Relaxed structures: Fm-3m SrO(100) on Fd-3m C(100)

1 cell of SrO(100) on 2 of C(100), with [01-1] along [001]; the film is strained by −2.2% and −2.2% in the plane and +1.4% along its normal. The learned potential PET-MAD placed the film on the substrate, for up to three pairs of terminations. DFT then relaxed up to 6 Å on each side of the interface, with the rest of the substrate held and the rest of the film rigid, and the same atoms of each slab alone.

The strained slab of Fm-3m SrO(100) alone (7 O and 7 Sr atoms), relaxed in r2SCAN+rVV10:
14
Lattice="2.5165 2.5165 0 -2.5165 2.5165 0 0 0 28.8" pbc="T T F"
Sr 0.49 3.802 6.608
O 0.49 1.285 6.674
Sr 0.49 1.287 9.189
O 0.49 3.804 9.162
O 0.491 1.289 11.788
Sr 0.491 3.805 11.788
Sr 0.491 1.289 14.399
O 0.491 3.805 14.399
O 0.491 1.289 17.01
Sr 0.491 3.805 17.01
Sr 0.491 1.289 19.621
O 0.49 3.804 19.615
O 0.49 1.283 22.128
Sr 0.49 3.802 22.211
